Relaxed structures from a DFT study of one Nb atom on free-standing monolayer h-BN with a four-atom hole (one N and its three neighbours) whose 6 rim atoms are replaced by O

They can include metastable forms and reference structures, such as a clean host or a free molecule. Learned potentials proposed many of the starting structures, and made any amorphous part.

A slab (B33N29NbO6, net moment 3 μB), relaxed in r2SCAN+rVV10:
69
Lattice="14.9964 0 0 -7.4982 12.9873 0 0 0 14" pbc="T T F"
B 11.267 0.682 6.036
N 11.3 2.136 6.047
O 6.144 10.834 6.042
O 4.929 12.913 5.983
N 7.487 0.008 6.087
N 9.991 0 6.067
B 3.704 0.676 6.082
B 6.233 0.726 6.086
B 8.742 0.727 6.076
N 3.674 2.133 6.082
N 6.223 2.167 6.08
N 8.752 2.168 6.067
O -1.211 2.261 6.067
O 1.191 2.261 6.078
B -0.01 2.931 6.082
B 2.425 2.886 6.086
B 4.95 2.869 6.083
B 7.488 2.888 6.074
B 10.025 2.871 6.062
B 12.551 2.887 6.065
N -2.5 4.334 6.08
N 2.482 4.334 6.094
N 4.979 4.322 6.083
N 7.488 4.334 6.072
N 9.998 4.323 6.068
N -0.009 4.366 6.096
B -1.26 5.071 6.094
B 1.242 5.071 6.101
B 3.736 5.052 6.092
B 6.236 5.056 6.078
B 8.741 5.055 6.071
B 11.242 5.051 6.078
N -1.259 6.507 6.101
N 1.242 6.508 6.106
N 3.742 6.498 6.095
N 6.245 6.512 6.075
N 8.735 6.51 6.069
N 11.237 6.497 6.084
B -2.509 7.219 6.096
B -0.009 7.224 6.107
B 2.492 7.22 6.104
B 4.992 7.224 6.087
B 9.988 7.222 6.078
B 7.491 7.257 6.066
N -5.002 8.669 6.079
N -2.502 8.658 6.097
N -0.008 8.664 6.107
N 2.485 8.659 6.103
N 4.988 8.672 6.086
N 7.493 8.731 6.053
B -3.744 9.374 6.09
B -1.255 9.383 6.103
B 1.238 9.384 6.105
B 3.727 9.377 6.096
B 6.217 9.421 6.091
B 8.771 9.431 6.079
O -6.156 10.824 6.076
N -3.731 10.811 6.086
N -1.252 10.825 6.098
N 1.232 10.826 6.095
N 3.709 10.813 6.08
B -4.965 11.533 6.08
B -2.494 11.544 6.092
B 2.472 11.546 6.082
B 4.931 11.546 6.075
B -0.01 11.552 6.095
O -4.953 12.903 6.074
N -2.515 12.986 6.087
Nb 7.026 11.572 8.017

A slab (B33N29NbO6, net moment 3 μB), relaxed in r2SCAN+rVV10:
69
Lattice="14.9964 0 0 -7.4982 12.9873 0 0 0 14" pbc="T T F"
O -1.226 2.241 5.984
O 1.18 2.227 6.041
B 12.534 2.867 6.04
B 3.71 0.655 6.083
B 6.231 0.704 6.086
B 8.739 0.704 6.088
B 11.267 0.652 6.077
N 3.677 2.111 6.055
N 6.221 2.146 6.075
N 8.747 2.146 6.077
N 11.292 2.111 6.056
B 4.952 2.85 6.071
B 10.018 2.848 6.071
B -0.041 2.922 6.072
B 2.441 2.87 6.094
B 7.484 2.868 6.079
N -0.018 4.347 6.078
N 2.475 4.31 6.091
N 4.975 4.302 6.082
N 7.483 4.313 6.079
N 9.99 4.302 6.076
N 12.487 4.313 6.072
B 1.235 5.05 6.099
B 3.731 5.03 6.095
B 6.231 5.037 6.086
B 8.734 5.037 6.082
B 11.234 5.032 6.083
B -1.271 5.052 6.085
N -1.268 6.486 6.102
N 1.235 6.483 6.111
N 3.735 6.475 6.104
N 6.238 6.492 6.093
N 8.726 6.492 6.088
N 11.229 6.477 6.095
B -2.518 7.198 6.104
B -0.016 7.202 6.113
B 2.485 7.197 6.114
B 4.985 7.204 6.102
B 7.482 7.244 6.092
B 9.98 7.205 6.094
N -2.509 8.637 6.108
N -0.016 8.641 6.119
N 2.477 8.636 6.119
N 4.98 8.649 6.106
N 7.482 8.717 6.091
N 9.985 8.65 6.095
B -3.752 9.353 6.101
B -1.262 9.361 6.114
B 1.231 9.361 6.12
B 3.721 9.354 6.113
B 6.205 9.422 6.097
B 8.758 9.419 6.089
O -6.16 10.803 6.078
N -3.736 10.791 6.094
N -1.257 10.803 6.109
N 1.227 10.803 6.114
N 3.706 10.791 6.109
O 6.129 10.803 6.092
B -4.978 11.499 6.086
B -2.498 11.521 6.099
B -0.014 11.529 6.108
B 2.47 11.521 6.107
B 4.949 11.509 6.096
O -4.96 12.884 6.079
O 4.928 12.884 6.08
N -2.517 12.963 6.087
N -0.014 12.972 6.094
N 2.489 12.964 6.091
Nb 0.983 1.098 8.016

A slab (B33N29NbO6, net moment 1 μB), relaxed in r2SCAN+rVV10:
69
Lattice="14.9964 0 0 -7.4982 12.9873 0 0 0 14" pbc="T T F"
N 7.515 0.005 6.999
N 10.029 0 7
Nb 0.288 0.159 7.003
B 3.731 0.668 7.002
B 6.256 0.719 6.999
B 8.771 0.724 6.999
B 11.303 0.683 6.999
N 3.681 2.118 7.003
N 11.322 2.136 6.997
N 6.239 2.159 7
N 8.773 2.164 6.998
O -1.198 2.287 6.999
O 1.177 2.269 7.003
B 2.45 2.886 7.003
B 4.969 2.862 7.002
B 7.506 2.882 7
B 10.041 2.869 6.997
B 12.549 2.905 6.996
B -0.015 2.988 6.999
N -2.483 4.342 6.994
N 2.497 4.326 7.003
N 4.996 4.313 7.004
N 7.506 4.327 7.001
N 10.016 4.319 6.996
N 0.008 4.392 6.997
B 3.757 5.048 7.005
B 6.255 5.049 7.003
B 8.759 5.05 6.999
B -1.248 5.087 6.994
B 1.268 5.083 7.001
B 11.257 5.053 6.994
N -3.736 6.494 6.993
N -1.235 6.514 6.993
N 1.271 6.512 7.001
N 3.768 6.495 7.007
N 6.266 6.505 7.005
N 8.755 6.504 6.999
B -2.485 7.216 6.993
B 0.019 7.228 6.997
B 2.522 7.223 7.005
B 5.018 7.223 7.007
B 7.511 7.25 7.003
B 10.011 7.212 6.996
N -4.974 8.655 6.997
N -2.469 8.65 6.993
N 0.024 8.665 6.998
N 2.518 8.661 7.006
N 5.021 8.674 7.007
N 7.517 8.726 7.004
B -3.711 9.352 6.995
B -1.223 9.379 6.995
B 1.271 9.385 7.002
B 3.762 9.377 7.007
B 6.249 9.436 7.005
B 8.796 9.404 7.002
O -6.111 10.796 7.005
N -3.685 10.788 6.996
N -1.217 10.822 6.996
N 1.268 10.827 7.001
N 3.749 10.815 7.005
O 6.182 10.838 7.003
B -4.913 11.469 7.001
B -2.456 11.534 6.997
B 0.024 11.549 6.999
B 2.509 11.546 7.002
B 4.982 11.527 7.002
O -4.939 12.861 7.005
O 4.985 12.911 6.999
N -2.498 12.976 6.999
